Relaxed surfaces of ScO (Fm-3m)

Miller indices refer to the conventional cell with roughly a = 4.4 Å. A slab's termination, or an adsorbate's site, needn't be the most stable one. Unless it was free, the lattice is the bulk crystal's, which may come from another functional.

A (100) slab (7 O and 7 Sc atoms), relaxed in r2SCAN:
14
Lattice="3.1422 0 0 0 3.1422 0 0 0 28.2311" pbc="T T F"
O 1.571 1.571 7.319
Sc 0 0 7.522
Sc 1.571 1.571 9.566
O 0 0 9.73
O 1.571 1.571 11.846
Sc 0 0 11.929
O 0 0 14.116
Sc 1.571 1.571 14.116
Sc 0 0 16.303
O 1.571 1.571 16.385
O 0 0 18.501
Sc 1.571 1.571 18.665
Sc 0 0 20.709
O 1.571 1.571 20.912

A (511) slab (30 O and 30 Sc atoms), relaxed in r2SCAN:
60
Lattice="3.1422 0 0 0 16.3272 0 0 0 27.7279" pbc="T T F"
O 0 0.948 7.677
Sc 1.571 2.186 7.981
Sc 0 10.398 7.966
O 0 3.719 8.216
O 1.571 11.925 8.19
Sc 0 13.257 8.835
Sc 1.571 5.103 8.856
O 0 6.617 9.207
O 1.571 14.773 9.171
Sc 1.571 8.132 9.42
Sc 0 16.26 9.445
O 1.571 1.485 9.992
O 0 9.596 10.029
Sc 1.571 11.149 10.371
Sc 0 3.086 10.452
O 1.571 4.584 10.914
O 0 12.707 10.861
Sc 0 6.051 11.348
Sc 1.571 14.216 11.373
O 0 15.766 11.596
O 1.571 7.574 11.72
Sc 1.571 0.886 12.141
Sc 0 9.079 12.111
O 0 2.395 12.601
O 1.571 10.565 12.614
Sc 0 12.107 12.936
Sc 1.571 3.941 12.982
O 0 5.443 13.466
O 1.571 13.555 13.515
Sc 0 15.117 13.771
Sc 1.571 6.955 13.957
O 0 8.517 14.213
O 1.571 0.302 14.262
Sc 0 1.804 14.746
Sc 1.571 9.965 14.792
O 1.571 3.35 15.126
O 0 11.506 15.113
Sc 0 4.859 15.587
Sc 1.571 12.993 15.617
O 0 14.498 16.007
O 1.571 6.306 16.131
Sc 0 7.856 16.355
Sc 1.571 16.021 16.38
O 0 1.161 16.814
O 1.571 9.365 16.867
Sc 1.571 2.658 17.275
Sc 0 10.923 17.356
O 0 4.26 17.736
O 1.571 12.476 17.699
Sc 1.571 5.812 18.282
Sc 0 13.94 18.308
O 1.571 15.455 18.521
O 0 7.299 18.557
Sc 0 0.642 18.871
Sc 1.571 8.815 18.893
O 1.571 2.026 19.512
O 0 10.147 19.538
Sc 0 3.559 19.747
Sc 1.571 11.674 19.762
O 1.571 4.797 20.051

A (111) slab (6 O and 6 Sc atoms), relaxed in r2SCAN with the first 4 atoms held:
12
Lattice="3.1422 0 0 -1.5711 2.7212 0 0 0 29.0107" pbc="T T F"
O 0 0 12.581
Sc 1.571 0.907 13.864
O 0 1.814 15.147
Sc 0 0 16.43
O 0 1.814 7.799
Sc 0 0 8.578
O 1.571 0.907 10.018
Sc 0 1.814 11.351
O 1.571 0.907 17.74
Sc 0 1.814 19.036
O 0 0 20.211
Sc 1.571 0.907 21.611

A (511) slab (15 O and 15 Sc atoms), relaxed in r2SCAN with the first 12 atoms held:
30
Lattice="3.1422 0 0 -1.5711 8.1636 0 0 0 27.3003" pbc="T T F"
Sc 0 6.047 11.298
O 1.571 7.559 11.726
Sc 1.571 0.907 12.154
O 0 2.419 12.581
Sc 1.571 3.931 13.009
O 0 5.442 13.436
Sc 1.571 6.954 13.864
O 1.571 0.302 14.292
Sc 0 1.814 14.719
O 1.571 3.326 15.147
Sc 0 4.838 15.574
O 1.571 6.349 16.002
O 0 0.93 7.674
Sc 1.571 2.149 7.974
O 0 3.699 8.232
Sc 1.571 5.11 8.858
O 0 6.626 9.149
Sc 1.571 8.097 9.483
O 1.571 1.487 9.997
Sc 0 3.069 10.453
O 1.571 4.555 10.917
Sc 0 7.845 16.381
O 0 1.191 16.82
Sc 1.571 2.739 17.354
O 0 4.294 17.665
Sc 1.571 5.765 18.253
O 0 7.291 18.517
Sc 0 0.636 18.891
O 1.571 1.965 19.527
Sc 0 3.492 19.739

A (311) slab (24 O and 24 Sc atoms), relaxed in r2SCAN:
48
Lattice="3.1422 0 0 0 10.4214 0 0 0 30.9779" pbc="T T F"
O 0 1.236 7.71
Sc 1.571 2.368 8.166
Sc 0 7.633 8.187
O 1.571 9.056 8.801
O 0 3.768 8.875
Sc 1.571 5.256 9.355
Sc 0 10.408 9.379
O 1.571 1.455 10.095
O 0 6.614 10.137
Sc 1.571 8.029 10.763
Sc 0 2.869 10.874
O 0 9.498 11.414
O 1.571 4.302 11.462
Sc 0 5.705 12.112
Sc 1.571 0.485 12.153
O 0 1.899 12.828
O 1.571 7.101 12.829
Sc 0 8.557 13.431
Sc 1.571 3.318 13.512
O 0 4.772 14.097
O 1.571 9.94 14.171
Sc 0 0.951 14.795
Sc 1.571 6.134 14.869
O 0 7.611 15.442
O 1.571 2.336 15.536
Sc 0 3.813 16.109
Sc 1.571 8.997 16.183
O 0 0.008 16.807
O 1.571 5.175 16.881
Sc 1.571 1.391 17.547
Sc 0 6.63 17.465
O 0 2.846 18.149
O 1.571 8.049 18.15
Sc 0 9.463 18.825
Sc 1.571 4.243 18.866
O 0 5.646 19.516
O 1.571 0.45 19.564
Sc 1.571 7.079 20.104
Sc 0 1.919 20.215
O 1.571 3.334 20.841
O 0 8.492 20.883
Sc 0 4.691 21.623
Sc 1.571 9.961 21.599
O 1.571 6.18 22.103
O 0 0.892 22.177
Sc 1.571 2.315 22.791
Sc 0 7.58 22.811
O 1.571 8.712 23.268

A (311) slab (12 O and 12 Sc atoms), relaxed in r2SCAN with the first 10 atoms held:
24
Lattice="3.1422 0 0 -1.5711 5.2107 0 0 0 30.308" pbc="T T F"
Sc 1.571 0.474 12.139
O 0 1.895 12.809
Sc 1.571 3.316 13.479
O 0 4.737 14.149
Sc 0 0.947 14.819
O 1.571 2.369 15.489
Sc 0 3.79 16.159
O 0 0 16.829
Sc 1.571 1.421 17.499
O 0 2.842 18.169
O -0.001 1.2 7.695
Sc 1.571 2.342 8.184
O 0 3.777 8.813
Sc 1.571 5.195 9.391
O 1.571 1.427 10.093
Sc 0 2.852 10.842
O 1.571 4.284 11.442
Sc 1.571 4.248 18.838
O 1.571 0.449 19.528
Sc 0 1.903 20.185
O 1.571 3.312 20.83
Sc 0 4.705 21.615
O 0 0.913 22.129
Sc 1.571 2.304 22.799

A (310) slab (15 O and 15 Sc atoms), relaxed in r2SCAN:
30
Lattice="4.4437 0 0 0 7.0261 0 0 0 24.7366" pbc="T T F"
Sc 0 0.046 7.462
O 2.222 0.226 7.496
O 0 2.104 8.17
Sc 2.222 2.156 8.228
Sc 0 4.201 8.811
O 2.222 4.157 8.958
Sc 2.222 6.239 9.398
O 0 6.358 9.543
O 2.222 1.393 10.242
Sc 0 1.412 10.265
O 0 3.514 10.953
Sc 2.222 3.505 11.042
Sc 0 5.614 11.634
O 2.222 5.656 11.578
O 0 0.703 12.368
Sc 2.222 0.703 12.368
Sc 0 2.818 13.103
O 2.222 2.775 13.159
Sc 2.222 4.926 13.694
O 0 4.918 13.783
O 2.222 0.013 14.495
Sc 0 7.019 14.471
O 0 2.073 15.193
Sc 2.222 2.193 15.339
O 2.222 4.274 15.778
Sc 0 4.23 15.926
Sc 2.222 6.276 16.509
O 0 6.327 16.566
O 2.222 1.179 17.24
Sc 0 1.359 17.274

A (211) slab (15 O and 15 Sc atoms), relaxed in r2SCAN with the first 12 atoms held:
30
Lattice="3.1422 0 0 0 7.6967 0 0 0 28.506" pbc="T T F"
Sc 1.571 0 11.985
O 1.571 3.848 11.985
O 0 1.283 12.892
Sc 0 5.131 12.892
Sc 1.571 2.566 13.799
O 1.571 6.414 13.799
Sc 0 0 14.707
O 0 3.848 14.707
O 1.571 1.283 15.614
Sc 1.571 5.131 15.614
Sc 0 2.566 16.521
O 0 6.414 16.521
O 0 1.526 7.753
Sc 1.571 2.573 8.448
O 1.571 6.495 8.621
Sc 0 7.632 9.007
O 0 3.833 9.315
O 1.571 1.271 10.129
Sc 1.571 5.119 10.153
O 0 6.448 11.023
Sc 0 2.571 11.143
O 1.571 3.803 17.448
Sc 1.571 7.687 17.482
O 0 1.294 18.315
Sc 0 5.128 18.335
O 1.571 6.36 19.206
Sc 1.571 2.534 19.321
O 0 3.802 20.071
Sc 0 7.599 20.231
Sc 1.571 5.08 21.008

A (221) slab (15 O and 15 Sc atoms), relaxed in r2SCAN:
30
Lattice="3.1422 0 0 0 9.4265 0 0 0 25.2686" pbc="T T F"
Sc 0 9.297 7.475
O 1.571 4.515 7.725
Sc 1.571 2.503 8.07
O 0 7.35 8.393
Sc 0 5.265 8.693
O 1.571 0.45 9.003
O 0 3.149 9.706
Sc 1.571 7.838 9.714
O 1.571 5.719 10.33
Sc 0 1.037 10.388
Sc 1.571 3.668 11.186
O 0 8.371 11.165
O 1.571 1.561 11.861
Sc 0 6.258 11.91
O 0 4.19 12.634
Sc 1.571 8.903 12.634
Sc 0 2.121 13.359
O 1.571 6.818 13.408
O 0 0.008 14.104
Sc 1.571 4.712 14.083
O 1.571 2.66 14.938
Sc 0 7.342 14.881
Sc 1.571 0.541 15.555
O 0 5.23 15.563
O 1.571 7.929 16.266
Sc 0 3.114 16.576
O 0 1.029 16.876
Sc 1.571 5.876 17.198
O 1.571 3.865 17.544
Sc 0 8.508 17.794

A (210) slab (15 O and 15 Sc atoms), relaxed in r2SCAN:
30
Lattice="4.4437 0 0 -2.2219 4.9682 0 0 0 28.811" pbc="T T F"
Sc 0 0.032 7.447
O 2.222 0.173 7.518
Sc 2.222 2.02 8.408
O 0 1.895 8.545
Sc 0 3.947 9.299
O 2.222 4.016 9.433
O 2.222 0.989 10.404
Sc 0 0.966 10.464
O 0 2.996 11.396
Sc 2.222 2.99 11.4
Sc 2.222 0.008 12.44
O 2.222 4.957 12.429
Sc 0 1.981 13.415
O 2.222 2.006 13.398
O 0 3.975 14.405
Sc 2.222 3.975 14.405
O 0 0.975 15.413
Sc 2.222 1 15.396
Sc 0 2.973 16.37
O 2.222 2.992 16.382
O 0 4.953 17.415
Sc 2.222 4.959 17.411
Sc 2.222 2.015 18.347
O 0 1.992 18.407
O 2.222 3.933 19.378
Sc 0 4.002 19.512
O 2.222 1.086 20.266
Sc 0 0.961 20.403
O 0 2.808 21.293
Sc 2.222 2.949 21.364

A (531) slab (30 O and 30 Sc atoms), relaxed in r2SCAN:
60
Lattice="7.0261 0 0 0 8.3134 0 0 0 26.1668" pbc="T T F"
Sc 6.913 8.159 7.568
Sc 6.214 2.942 7.97
O 4.928 7.578 7.95
O 1.144 3.42 8.059
Sc 2.881 7.133 8.224
O 0.704 6.53 8.638
Sc 2.158 1.845 8.728
O 4.268 2.316 8.75
Sc 5.588 5.872 9.009
O 0 1.169 9.36
O 3.44 5.387 9.366
Sc 1.379 4.746 9.571
Sc 4.931 0.559 9.681
O 2.807 0.015 10.051
O 6.337 4.096 10.115
Sc 4.192 3.625 10.425
Sc 0.699 7.715 10.475
O 2.101 2.95 10.76
O 5.619 7.138 10.838
Sc 7.018 2.356 11.178
Sc 3.534 6.526 11.234
O 4.923 1.793 11.566
O 1.407 5.898 11.55
Sc 2.827 1.189 11.952
Sc 6.29 5.365 11.963
O 0.712 0.625 12.311
O 4.212 4.736 12.354
Sc 2.119 4.152 12.7
Sc 5.65 8.293 12.732
O 0 3.563 13.083
O 3.513 7.72 13.083
Sc 1.376 7.146 13.435
Sc 4.907 2.973 13.466
O 2.814 2.39 13.813
O 6.314 6.501 13.856
Sc 0.737 1.76 14.203
Sc 4.199 5.937 14.215
O 5.619 1.228 14.617
O 2.103 5.333 14.601
Sc 3.492 0.6 14.933
Sc 0.008 4.77 14.988
O 1.407 8.301 15.328
O 4.925 4.176 15.407
Sc 2.834 3.501 15.742
Sc 6.327 7.724 15.692
O 0.69 3.03 16.052
O 4.219 7.111 16.116
Sc 2.095 6.566 16.486
Sc 5.647 2.379 16.596
O 3.586 1.739 16.8
O 0 5.957 16.807
Sc 1.439 1.253 17.158
O 2.758 4.81 17.417
Sc 4.868 5.281 17.438
O 6.322 0.596 17.529
Sc 4.145 8.307 17.943
O 5.882 3.705 18.108
Sc 0.812 4.184 18.197
O 2.098 7.861 18.217
Sc 0.113 7.28 18.599
